Relaxed structures: P4/nmm LaOF(100) on Ia-3 Lu2O3(110)

6 cells of LaOF(100) on 2 of Lu2O3(110), with [021] along [001]; the film is strained by +3.0% and +2.0% in the plane and −2.1% along its normal. The learned potential PET-MAD placed the film on the substrate, for up to three pairs of terminations. DFT then relaxed up to 6 Å on each side of the interface, with the rest of the substrate held and the rest of the film rigid, and the same atoms of each slab alone.

The interface (54 F, 54 La, 80 Lu and 174 O atoms), relaxed in r2SCAN+rVV10:
362
Lattice="5.9118 8.3605 0 -11.8235 8.3605 0 0 0 48" pbc="T T F"
O 0.826 4.126 6.606
O -2.13 12.486 6.606
O -8.106 10.649 6.69
O 0.762 10.649 6.69
O -2.43 5.718 6.829
O -6.493 6.754 6.847
O 2.374 6.754 6.847
Lu -7.642 8.573 6.837
Lu 1.225 8.573 6.837
O -5.386 14.079 6.829
Lu 1.488 2.146 7.011
Lu -4.407 6.322 7.047
Lu 4.46 6.322 7.047
Lu -1.467 10.507 7.011
O -0.664 1.874 7.198
Lu -1.201 4.028 7.189
O -9.637 8.367 7.23
O -0.769 8.367 7.23
O -3.62 10.235 7.198
Lu -4.157 12.388 7.189
Lu -7.2 5.172 8.279
Lu 1.668 5.172 8.279
O -4.957 5.049 8.589
Lu -1.661 7.018 8.608
O -3.788 7.588 8.56
O 5.08 7.588 8.56
O -6.746 9.131 8.618
O 2.121 9.131 8.618
O -7.913 13.41 8.589
Lu -4.617 15.379 8.608
Lu -7.57 11.251 8.693
Lu 1.298 11.251 8.693
O -0.438 5.22 8.845
O -3.393 13.58 8.845
O 1.997 2.998 8.888
O -2.498 3.281 8.856
O -0.959 11.359 8.888
O -5.454 11.641 8.856
Lu -1.642 1.225 8.953
Lu -4.598 9.585 8.953
O -9.585 8.261 10.208
O -0.718 8.261 10.208
O -6.9 6.208 10.286
O 1.968 6.208 10.286
Lu -4.64 6.411 10.335
Lu 4.228 6.411 10.335
O -0.435 2.232 10.481
O -3.391 10.593 10.481
Lu -1.466 4.191 10.552
O -2.509 6.129 10.628
Lu -7.395 8.357 10.567
Lu 1.472 8.357 10.567
Lu -4.421 12.552 10.552
O -5.465 14.489 10.628
Lu -10.138 10.319 10.78
Lu -1.271 10.319 10.78
O -7.888 10.516 10.787
O 0.979 10.516 10.787
O -5.194 8.432 10.892
O 3.674 8.432 10.892
Lu -10.15 7.177 12.138
Lu -1.282 7.177 12.138
O -2.507 3.132 12.214
O -4.941 5.407 12.222
O -5.463 11.492 12.214
O -7.896 13.767 12.222
O -0.449 5.082 12.299
O -3.405 13.442 12.299
Lu -1.282 1.322 12.378
Lu -7.194 5.503 12.378
Lu 1.674 5.503 12.378
Lu -4.238 9.683 12.378
O 1.985 3.361 12.457
O -8.035 7.595 12.534
O 0.832 7.595 12.534
O -10.991 9.131 12.542
O -2.123 9.131 12.542
O -0.971 11.721 12.457
Lu -4.63 3.274 12.618
Lu -7.586 11.634 12.618
Lu -1.674 4.319 13.948
O -5.079 8.356 13.869
O 3.788 8.356 13.869
Lu -4.63 12.679 13.948
O -2.252 6.504 13.954
O -5.208 14.865 13.954
O -8.164 10.13 14.104
O 0.703 10.13 14.104
Lu 1.478 2.09 14.188
Lu -4.434 6.27 14.188
Lu 4.434 6.27 14.188
Lu -1.478 10.451 14.188
O -0.704 2.41 14.273
O -3.659 10.771 14.273
O -6.615 6.037 14.423
O 2.252 6.037 14.423
Lu -7.194 8.222 14.428
Lu 1.674 8.222 14.428
O -3.788 4.185 14.508
O -6.744 12.545 14.508
Lu -1.282 0.906 15.758
O 2.123 3.41 15.835
O -0.832 4.946 15.843
Lu -4.238 9.267 15.758
O -0.832 11.77 15.835
O -3.788 13.306 15.843
O -10.852 9.18 15.919
O -1.985 9.18 15.919
Lu -1.674 7.038 15.998
Lu -7.586 11.219 15.998
Lu 1.282 11.219 15.998
Lu -4.63 15.399 15.998
O -8.419 7.459 16.078
O 0.449 7.459 16.078
Lu -7.586 5.364 16.239
Lu 1.282 5.364 16.239
O -3.927 7.134 16.154
O 4.941 7.134 16.154
O -6.361 9.409 16.163
O 2.507 9.409 16.163
O -3.659 4.094 17.489
O -6.615 12.454 17.489
O -0.971 2.046 17.574
Lu 1.282 2.229 17.569
O -3.927 10.406 17.574
Lu -1.674 10.589 17.569
O -6.361 6.411 17.724
O 2.507 6.411 17.724
Lu -1.478 4.18 17.809
Lu -7.39 8.361 17.809
Lu 1.478 8.361 17.809
Lu -4.434 12.541 17.809
O -8.419 10.31 17.894
O 0.449 10.31 17.894
Lu -4.238 6.132 18.049
O -1.985 6.315 18.044
Lu -7.194 14.492 18.049
O -4.941 14.675 18.044
O 0.704 4.267 18.128
O -2.252 12.627 18.128
O -10.844 9.514 19.432
Lu 1.682 11.345 19.377
Lu -7.181 11.367 19.382
O -8.451 7.317 19.474
O 0.456 7.327 19.467
O 2.516 9.253 19.537
O -1.981 9.601 19.452
Lu -1.289 1.317 19.582
Lu -7.206 5.506 19.606
Lu 1.688 5.506 19.619
O -6.361 9.254 19.557
Lu -4.24 9.687 19.584
O -5.105 4.921 19.725
O -3.913 7.541 19.671
O 4.942 7.539 19.698
O -2.117 3.453 19.778
Lu -1.662 7.499 19.81
O -5.051 11.774 19.798
O -8.038 13.322 19.764
Lu -4.665 15.764 19.87
O 0.867 4.165 21.134
O -8.221 10.629 21.123
O -2.103 12.555 21.112
Lu -7.625 8.478 21.214
Lu 1.321 8.479 21.229
O 0.709 10.634 21.173
O -2.23 6.019 21.316
Lu -4.435 6.192 21.372
Lu -10.354 10.423 21.367
Lu -1.449 10.515 21.426
O -5.265 14.243 21.388
O -0.675 1.935 21.547
Lu 4.362 6.307 21.497
O -6.563 6.62 21.458
O 2.21 6.562 21.523
O -3.627 10.163 21.632
Lu -1.284 4.131 21.668
O -0.825 8.435 21.787
Lu -4.228 12.351 21.786
O -9.767 8.302 21.909
O -4.908 4.803 22.923
O -7.99 13.232 22.904
Lu 1.714 4.964 22.965
Lu -7.067 5.159 22.964
O 2.34 9.137 23.045
Lu -1.788 7.148 23.089
O -3.91 7.415 23.062
O -6.823 9.114 23.089
Lu -7.654 11.219 23.144
O -2.53 3.342 23.171
O 5.029 7.621 23.166
Lu -4.755 9.341 23.173
Lu 1.282 11.061 23.215
Lu -4.716 15.21 23.183
Lu -1.582 1.401 23.303
O -5.488 11.419 23.284
O 1.847 2.745 23.365
O -0.319 5.614 23.407
O -1.032 11.313 23.409
O -3.283 13.631 23.375
La -4.073 5.429 25.111
O -6.605 5.509 25.149
F -3.803 9.637 25.093
F 2.156 5.399 25.172
O -2.227 7.104 25.24
O -0.705 1.359 25.26
La -9.953 9.636 25.309
F -4.783 15.572 25.302
La 3.574 7.634 25.417
O -8.152 11.245 25.358
F 1.217 11.309 25.382
La -2.304 12.039 25.457
O 1.403 8.011 25.663
La -0.129 6.242 25.789
La -6 10.68 25.846
O -4.48 12.345 25.872
F -7.686 8.656 26.009
F -1.904 4.498 26.153
F 4.379 6.24 27.222
O -4.491 6.341 27.22
F -1.562 10.441 27.204
O 1.415 2.181 27.288
La -1.114 2.519 27.349
La -6.931 6.762 27.313
La -2.905 8.178 27.392
O 3.4 8.948 27.356
La 1.013 9.519 27.405
La -8.831 12.382 27.448
O -2.466 13.306 27.459
La -4.86 13.823 27.509
F 0.536 4.835 27.635
O -0.629 7.703 27.574
F -5.341 9.093 27.577
O -6.55 11.958 27.643
F -9.457 7.578 27.74
F -3.49 3.167 27.944
O -0.557 1.399 29.389
La -4.083 5.106 29.386
O -6.42 5.595 29.401
F 2.492 5.616 29.413
O -2.583 6.968 29.409
O 1.44 8.348 29.439
F -7.413 8.422 29.45
La -9.998 9.291 29.416
F -3.424 9.798 29.409
O -8.487 11.136 29.436
F 0.265 11.1 29.445
La -2.076 12.082 29.447
F -1.503 4.258 29.493
La -0.164 6.481 29.51
La 3.8 7.889 29.452
La -6.046 10.664 29.523
O -4.462 12.544 29.464
F -5.596 15.342 29.49
O 1.387 2.163 31.427
La -0.984 2.636 31.425
F -3.525 3.525 31.427
F 0.416 4.918 31.427
O -4.525 6.344 31.427
F 4.358 6.311 31.427
La -6.896 6.816 31.425
F -9.436 7.705 31.427
O -0.584 7.737 31.427
La -2.955 8.21 31.425
F -5.495 9.098 31.427
O 3.358 9.13 31.427
La 0.987 9.603 31.425
F -1.554 10.492 31.427
O -6.495 11.917 31.427
La -8.866 12.39 31.425
O -2.554 13.311 31.427
La -4.925 13.783 31.425
O -0.566 1.412 33.414
F -1.558 4.232 33.414
La -4.106 5.116 33.414
O -6.477 5.592 33.414
F 2.383 5.625 33.414
La -0.165 6.509 33.414
O -2.536 6.986 33.414
La 3.776 7.903 33.414
F -7.47 8.412 33.414
O 1.405 8.379 33.414
La -10.018 9.296 33.414
F -3.529 9.805 33.414
La -6.077 10.69 33.414
O -8.448 11.166 33.414
F 0.412 11.199 33.414
La -2.135 12.083 33.414
O -4.507 12.559 33.414
F -5.499 15.379 33.414
O 1.387 2.163 35.402
La -0.984 2.636 35.401
F -3.525 3.525 35.403
F 0.416 4.918 35.403
O -4.525 6.344 35.402
F 4.358 6.311 35.403
La -6.896 6.816 35.401
F -9.436 7.705 35.403
O -0.584 7.737 35.402
La -2.955 8.21 35.401
F -5.495 9.098 35.403
O 3.358 9.13 35.402
La 0.987 9.603 35.401
F -1.554 10.492 35.403
O -6.495 11.917 35.402
La -8.866 12.39 35.401
O -2.554 13.311 35.402
La -4.925 13.783 35.401
La -4.087 5.113 37.348
La -0.146 6.506 37.348
La 3.796 7.9 37.348
La -9.998 9.293 37.348
La -6.057 10.686 37.348
La -2.116 12.08 37.348
O -0.556 1.403 37.392
F -1.548 4.215 37.399
O -6.468 5.583 37.392
F 2.393 5.609 37.399
O -2.527 6.977 37.392
F -7.46 8.396 37.399
O 1.415 8.37 37.392
F -3.518 9.789 37.399
O -8.438 11.157 37.392
F 0.423 11.182 37.399
O -4.497 12.55 37.392
F -5.489 15.363 37.399
O 1.412 2.106 39.402
F -3.516 3.507 39.381
F 0.425 4.9 39.381
O -4.5 6.286 39.402
F 4.367 6.294 39.381
F -9.428 7.687 39.381
O -0.558 7.68 39.402
F -5.486 9.081 39.381
O 3.383 9.073 39.402
F -1.545 10.474 39.381
O -6.47 11.86 39.402
O -2.529 13.253 39.402
La -0.974 2.582 39.486
La -6.886 6.762 39.486
La -2.945 8.156 39.486
La 0.997 9.549 39.486
La -8.856 12.336 39.486
La -4.915 13.729 39.486
La -4.065 5.045 41.245
La -0.124 6.439 41.245
La 3.817 7.832 41.245
La -9.977 9.226 41.245
La -6.036 10.619 41.245
La -2.095 12.012 41.245
O -0.483 1.208 41.313
F -1.534 4.185 41.299
O -6.394 5.388 41.313
F 2.407 5.579 41.299
O -2.453 6.782 41.313
O 1.488 8.175 41.313
F -7.446 8.366 41.299
F -3.505 9.759 41.299
O -8.365 10.962 41.313
F 0.436 11.152 41.299
O -4.424 12.356 41.313
F -5.476 15.333 41.299

The strained slab of P4/nmm LaOF(100) alone (54 F, 54 La and 54 O atoms), relaxed in r2SCAN+rVV10:
162
Lattice="5.9118 8.3605 0 -11.8235 8.3605 0 0 0 28.8" pbc="T T F"
O -0.497 1.235 6.503
F -1.559 4.237 6.546
O -6.409 5.415 6.503
F 2.383 5.631 6.547
O -2.468 6.809 6.503
O 1.473 8.202 6.503
F -7.471 8.418 6.547
F -3.529 9.811 6.547
O -8.38 10.989 6.503
F 0.411 11.204 6.547
O -4.439 12.383 6.503
F -5.501 15.383 6.547
La -4.07 5.072 6.612
La -0.129 6.465 6.612
La 3.813 7.858 6.612
La -9.981 9.253 6.612
La -6.04 10.646 6.612
La -2.099 12.039 6.612
La -0.983 2.61 8.336
La -6.895 6.79 8.337
La -2.954 8.184 8.337
La 0.987 9.577 8.337
La -8.866 12.364 8.337
La -4.925 13.757 8.337
O 1.398 2.146 8.424
O -4.514 6.326 8.424
O -0.573 7.72 8.424
O 3.368 9.113 8.424
O -6.485 11.9 8.424
O -2.544 13.293 8.424
F -3.527 3.534 8.451
F 0.414 4.928 8.451
F 4.355 6.321 8.452
F -9.439 7.714 8.451
F -5.497 9.108 8.451
F -1.556 10.501 8.452
O -0.557 1.404 10.424
F -1.554 4.223 10.424
O -6.469 5.584 10.424
F 2.387 5.616 10.424
O -2.528 6.978 10.424
F -7.465 8.403 10.424
O 1.413 8.371 10.424
F -3.524 9.797 10.424
O -8.44 11.158 10.424
F 0.417 11.19 10.424
O -4.499 12.551 10.424
F -5.494 15.371 10.424
La -4.088 5.121 10.462
La -0.147 6.514 10.462
La 3.795 7.908 10.462
La -9.999 9.301 10.462
La -6.058 10.694 10.462
La -2.117 12.088 10.462
O 1.38 2.18 12.413
La -0.991 2.653 12.411
F -3.532 3.542 12.413
F 0.409 4.935 12.413
F 4.35 6.329 12.413
O -4.532 6.361 12.413
La -6.903 6.833 12.411
F -9.444 7.722 12.413
O -0.591 7.754 12.413
La -2.962 8.227 12.411
F -5.503 9.116 12.413
O 3.35 9.148 12.413
La 0.979 9.62 12.411
F -1.561 10.509 12.413
O -6.503 11.934 12.413
La -8.873 12.407 12.411
O -2.561 13.328 12.413
La -4.932 13.801 12.411
O -0.573 1.429 14.401
F -1.565 4.249 14.4
La -4.113 5.133 14.4
O -6.485 5.609 14.401
F 2.376 5.642 14.4
La -0.172 6.527 14.4
O -2.543 7.003 14.401
La 3.769 7.92 14.4
F -7.477 8.429 14.4
O 1.398 8.396 14.401
La -10.025 9.313 14.4
F -3.536 9.823 14.4
La -6.084 10.707 14.4
O -8.455 11.183 14.401
F 0.405 11.216 14.4
La -2.142 12.1 14.4
O -4.514 12.576 14.401
F -5.507 15.396 14.4
O 1.38 2.18 16.388
La -0.991 2.653 16.387
F -3.532 3.542 16.389
F 0.409 4.935 16.389
F 4.35 6.329 16.389
O -4.532 6.361 16.388
La -6.903 6.833 16.387
F -9.444 7.722 16.389
O -0.591 7.754 16.388
La -2.962 8.227 16.387
F -5.503 9.116 16.389
O 3.35 9.148 16.388
La 0.979 9.62 16.387
F -1.561 10.509 16.389
O -6.503 11.934 16.388
La -8.873 12.407 16.387
O -2.561 13.328 16.388
La -4.932 13.801 16.387
La -4.094 5.13 18.334
La -0.153 6.523 18.334
La 3.788 7.917 18.334
La -10.006 9.31 18.334
La -6.064 10.704 18.334
La -2.123 12.097 18.334
O -0.563 1.42 18.378
F -1.555 4.233 18.385
O -6.475 5.6 18.378
F 2.386 5.626 18.385
O -2.534 6.994 18.378
F -7.467 8.413 18.385
O 1.407 8.387 18.378
F -3.526 9.806 18.385
O -8.446 11.174 18.378
F 0.415 11.2 18.385
O -4.505 12.567 18.378
F -5.496 15.38 18.385
O 1.405 2.123 20.388
F -3.523 3.524 20.367
F 0.418 4.918 20.367
O -4.507 6.303 20.388
F 4.359 6.311 20.367
F -9.435 7.704 20.367
O -0.566 7.697 20.388
F -5.494 9.098 20.367
O 3.376 9.09 20.388
F -1.552 10.491 20.367
O -6.477 11.877 20.388
O -2.536 13.27 20.388
La -0.981 2.599 20.472
La -6.893 6.779 20.472
La -2.952 8.173 20.472
La 0.989 9.566 20.472
La -8.864 12.353 20.472
La -4.922 13.746 20.472
La -4.072 5.062 22.232
La -0.131 6.456 22.232
La 3.81 7.849 22.232
La -9.984 9.243 22.232
La -6.043 10.636 22.232
La -2.102 12.03 22.232
O -0.49 1.226 22.299
F -1.542 4.203 22.285
O -6.402 5.406 22.299
F 2.4 5.596 22.285
O -2.46 6.799 22.299
O 1.481 8.193 22.299
F -7.453 8.383 22.285
F -3.512 9.776 22.285
O -8.372 10.979 22.299
F 0.429 11.17 22.285
O -4.431 12.373 22.299
F -5.483 15.35 22.285

The interface (54 F, 54 La, 80 Lu and 174 O atoms), relaxed in r2SCAN+rVV10:
362
Lattice="5.9118 8.3605 0 -11.8235 8.3605 0 0 0 48" pbc="T T F"
O -3.636 7.742 6.695
O 5.231 7.742 6.695
O -6.857 9.109 6.694
O 2.011 9.109 6.694
Lu 1.667 4.94 6.767
O -5.064 4.956 6.772
O -8.02 13.316 6.772
Lu -1.288 13.3 6.767
O -0.438 5.33 6.862
O -3.394 13.69 6.862
O 1.951 2.932 7.036
Lu -1.708 7.018 6.979
Lu -7.609 11.172 6.959
Lu 1.258 11.172 6.959
O -1.005 11.293 7.036
Lu -4.664 15.379 6.979
O -2.59 3.157 7.086
Lu -4.771 9.493 7.139
Lu 4.097 9.493 7.139
O -5.546 11.518 7.086
Lu -4.627 6.384 8.273
Lu 4.241 6.384 8.273
O -9.61 8.266 8.304
O -0.742 8.266 8.304
O -6.918 6.172 8.434
O 1.949 6.173 8.434
Lu -1.437 4.136 8.524
Lu -4.393 12.496 8.524
O -0.464 2.188 8.589
Lu -7.423 8.334 8.607
Lu 1.444 8.334 8.607
O -3.42 10.548 8.589
O -2.495 6.112 8.702
O -5.451 14.472 8.702
Lu -10.188 10.306 8.905
Lu -1.321 10.306 8.905
O -7.92 10.463 8.949
O 0.948 10.463 8.949
O -5.255 8.445 8.964
O 3.612 8.445 8.964
O -2.499 3.146 10.314
O -4.913 5.439 10.287
Lu -1.287 7.152 10.266
O -5.455 11.506 10.314
O -7.869 13.799 10.287
Lu -4.243 15.513 10.266
O -0.446 5.077 10.408
O -3.402 13.438 10.408
Lu -1.303 1.327 10.477
Lu -7.19 5.506 10.499
Lu 1.678 5.506 10.499
Lu -4.259 9.687 10.477
O 1.973 3.367 10.567
O -0.983 11.727 10.567
Lu -4.619 3.291 10.715
O -8.06 7.6 10.65
O 0.807 7.6 10.65
O -11.003 9.106 10.664
O -2.136 9.106 10.664
Lu -7.575 11.652 10.715
O -5.079 8.356 11.988
O 3.788 8.356 11.988
Lu -1.674 4.319 12.068
O -2.252 6.504 12.073
Lu -4.63 12.679 12.068
O -5.208 14.865 12.073
O -8.164 10.13 12.223
O 0.703 10.13 12.223
Lu 1.478 2.09 12.308
Lu -4.434 6.27 12.308
Lu 4.434 6.27 12.308
Lu -1.478 10.451 12.308
O -0.704 2.41 12.393
O -3.659 10.771 12.393
O -6.615 6.037 12.543
O 2.252 6.037 12.543
Lu -7.194 8.222 12.548
Lu 1.674 8.222 12.548
O -3.788 4.185 12.628
O -6.744 12.545 12.628
Lu -1.282 0.906 13.878
Lu -4.238 9.267 13.878
O 2.123 3.41 13.954
O -0.832 4.946 13.963
O -10.852 9.18 14.039
O -1.985 9.18 14.039
O -0.832 11.77 13.954
O -3.788 13.306 13.963
Lu -1.674 7.038 14.118
Lu -7.586 11.219 14.118
Lu 1.282 11.219 14.118
Lu -4.63 15.399 14.118
O -8.419 7.459 14.197
O 0.449 7.459 14.197
O -3.927 7.134 14.274
O 4.941 7.134 14.274
O -6.361 9.409 14.282
O 2.507 9.409 14.282
Lu -7.586 5.364 14.358
Lu 1.282 5.364 14.358
O -3.659 4.094 15.609
O -6.615 12.454 15.609
O -0.971 2.046 15.694
Lu 1.282 2.229 15.688
O -3.927 10.406 15.694
Lu -1.674 10.589 15.688
O -6.361 6.411 15.844
O 2.507 6.411 15.844
Lu -1.478 4.18 15.929
Lu -7.39 8.361 15.929
Lu 1.478 8.361 15.929
Lu -4.434 12.541 15.929
O -8.419 10.31 16.014
O 0.449 10.31 16.014
O 0.704 4.267 16.248
Lu -4.238 6.132 16.169
O -1.985 6.315 16.163
O -2.252 12.627 16.248
Lu -7.194 14.492 16.169
O -4.941 14.675 16.163
Lu -4.238 2.997 17.499
Lu -7.194 11.357 17.499
O -8.419 7.312 17.575
O 0.449 7.312 17.575
O -10.852 9.587 17.583
O -1.985 9.587 17.583
Lu -1.282 1.322 17.739
Lu -7.194 5.503 17.739
Lu 1.674 5.503 17.739
O -6.361 9.262 17.66
O 2.507 9.262 17.66
Lu -4.238 9.683 17.739
O -3.927 7.541 17.818
O 4.941 7.541 17.818
O -2.123 3.414 17.895
O -5.079 4.951 17.903
O -5.079 11.775 17.895
O -8.035 13.311 17.903
Lu -10.542 7.454 17.979
Lu -1.674 7.454 17.979
O 0.816 4.163 19.224
O -2.133 12.559 19.231
Lu -7.615 8.497 19.288
Lu 1.289 8.515 19.29
O -8.205 10.666 19.272
O 0.708 10.693 19.299
Lu 1.437 2.057 19.545
O -2.266 5.948 19.459
Lu -4.453 6.255 19.524
Lu -1.471 10.471 19.529
O -5.218 14.314 19.508
Lu 4.438 6.308 19.579
O -6.627 6.6 19.628
O 2.259 6.595 19.628
O -0.747 1.853 19.841
Lu -1.273 4.033 19.793
O -3.645 10.202 19.794
Lu -4.217 12.393 19.764
O -9.725 8.336 19.872
O -0.824 8.385 19.85
Lu 1.73 5.091 21.116
O -4.94 4.992 21.248
Lu -7.2 5.141 21.156
O -3.84 7.557 21.183
O -6.759 9.146 21.174
O 2.082 9.139 21.175
Lu -1.725 7.086 21.313
O 5.061 7.65 21.337
Lu -7.595 11.256 21.27
O -7.844 13.387 21.285
Lu 1.303 11.207 21.367
O -5.479 11.559 21.361
O 2.008 2.959 21.467
O -2.469 3.326 21.55
O -0.414 5.319 21.502
O -0.919 11.389 21.454
Lu -4.648 15.341 21.467
O -3.432 13.493 21.591
Lu -4.601 9.485 21.666
Lu -1.74 1.239 21.805
O -9.551 8.334 22.749
O -1.023 8.482 22.819
O 2.087 6.147 22.905
O -6.835 6.309 22.933
Lu -4.617 6.388 22.869
Lu 4.199 6.604 23.016
Lu 1.227 8.076 23.025
Lu -7.402 8.395 23.024
O -3.352 10.616 23.022
Lu -4.607 12.333 23.025
Lu -1.422 4.374 23.125
O -2.484 6.175 23.135
O -0.353 2.387 23.281
Lu -10.041 10.259 23.259
Lu -1.242 10.483 23.291
O -7.853 10.656 23.349
O -5.481 14.303 23.268
O 0.934 10.459 23.377
O -5.27 8.363 23.489
O 3.294 8.513 23.472
F -0.258 5.077 24.858
F -2.562 3.677 25.017
La -2.294 7.791 24.986
O 0.553 7.955 25.142
O -5.427 12.113 25.132
O -4.109 6.145 25.164
F -8.342 8.093 25.223
F -7.352 14.645 25.219
La -7.824 12.196 25.257
F -1.381 10.323 25.441
O -9.818 10.799 25.357
La 1.996 9.835 25.454
La -4.079 14.135 25.502
O -1.926 13.565 25.559
La -6.168 6.931 25.653
La -0.292 2.76 25.759
O 4.156 9.485 25.906
F -4.303 8.705 26.251
La 0.643 6.657 27.125
O -1.798 7.011 27.088
F 2.937 5.389 27.233
O -7.522 11.16 27.225
La -3.367 5.154 27.3
La -5.101 10.758 27.319
F 1.19 11.278 27.273
F -4.726 15.498 27.315
La 4.533 7.936 27.422
La -9.181 9.393 27.373
La -1.412 12.158 27.359
O -3.807 12.746 27.374
O -5.68 5.602 27.481
F -6.781 8.421 27.521
O 2.193 8.361 27.451
O 0.354 1.394 27.559
F -0.815 4.323 27.564
F -2.775 10.195 27.944
F -2.801 3.543 29.329
O -3.684 6.363 29.317
O 0.145 7.729 29.273
La -2.174 8.219 29.298
O -5.698 11.93 29.348
La -8.074 12.419 29.341
La -0.187 2.68 29.439
F 1.235 4.919 29.437
La -6.107 6.86 29.421
F -8.724 7.756 29.355
F -4.775 9.091 29.409
O 4.146 9.168 29.405
La 1.737 9.616 29.378
O -9.555 10.585 29.36
F -0.622 10.579 29.408
O -1.801 13.364 29.382
La -4.159 13.818 29.415
F -6.704 14.674 29.351
O 0.24 1.424 31.353
F -0.76 4.243 31.353
La -3.301 5.131 31.351
O -5.672 5.604 31.353
F 3.181 5.636 31.353
La 0.64 6.525 31.351
O -1.731 6.997 31.353
La 4.582 7.918 31.351
F -6.672 8.423 31.353
O 2.211 8.391 31.353
La -9.213 9.312 31.351
F -2.731 9.816 31.353
La -5.271 10.705 31.351
O -7.642 11.178 31.353
F 1.211 11.21 31.353
La -1.33 12.098 31.351
O -3.701 12.571 31.353
F -4.701 15.39 31.353
La -0.179 2.651 33.34
F -2.727 3.536 33.34
F 1.215 4.929 33.34
O -3.719 6.356 33.34
La -6.091 6.832 33.34
F -8.638 7.716 33.34
O 0.222 7.749 33.34
La -2.15 8.225 33.34
F -4.697 9.109 33.34
O 4.163 9.143 33.34
La 1.792 9.619 33.34
O -9.631 10.536 33.34
F -0.756 10.503 33.34
O -5.69 11.929 33.34
La -8.061 12.405 33.34
O -1.749 13.323 33.34
La -4.12 13.799 33.34
F -6.668 14.683 33.34
O 0.24 1.424 35.328
F -0.76 4.243 35.328
La -3.301 5.131 35.327
O -5.672 5.604 35.328
F 3.181 5.636 35.328
La 0.64 6.525 35.327
O -1.731 6.997 35.328
La 4.582 7.918 35.327
F -6.672 8.423 35.328
O 2.211 8.391 35.328
La -9.213 9.312 35.327
F -2.731 9.816 35.328
La -5.271 10.705 35.327
O -7.642 11.178 35.328
F 1.211 11.21 35.328
La -1.33 12.098 35.327
O -3.701 12.571 35.328
F -4.701 15.39 35.328
La -0.198 2.655 37.274
F -2.737 3.552 37.325
F 1.204 4.945 37.325
O -3.729 6.364 37.318
La -6.11 6.835 37.274
F -8.649 7.732 37.325
O 0.212 7.758 37.318
La -2.169 8.228 37.274
F -4.707 9.126 37.325
O 4.154 9.151 37.318
La 1.772 9.622 37.274
O -9.64 10.545 37.318
F -0.766 10.519 37.325
O -5.699 11.938 37.318
La -8.081 12.409 37.274
O -1.758 13.332 37.318
La -4.139 13.802 37.274
F -6.678 14.699 37.325
O 0.215 1.481 39.328
F -0.769 4.261 39.306
O -5.697 5.662 39.328
F 3.172 5.654 39.306
O -1.756 7.055 39.328
F -6.681 8.441 39.306
O 2.185 8.448 39.328
F -2.74 9.834 39.306
O -7.668 11.235 39.328
F 1.202 11.228 39.306
O -3.726 12.629 39.328
F -4.71 15.408 39.306
La -3.311 5.186 39.412
La 0.63 6.579 39.412
La 4.572 7.972 39.412
La -9.223 9.366 39.412
La -5.281 10.759 39.412
La -1.34 12.153 39.412
La -0.22 2.722 41.172
F -2.75 3.582 41.225
F 1.191 4.976 41.225
O -3.802 6.559 41.239
La -6.131 6.902 41.172
F -8.662 7.762 41.225
O 0.139 7.953 41.239
La -2.19 8.296 41.172
F -4.721 9.156 41.225
O 4.08 9.346 41.239
La 1.751 9.689 41.172
F -0.78 10.549 41.225
O -9.714 10.739 41.239
O -5.773 12.133 41.239
La -8.102 12.476 41.172
O -1.832 13.526 41.239
La -4.161 13.87 41.172
F -6.691 14.729 41.225
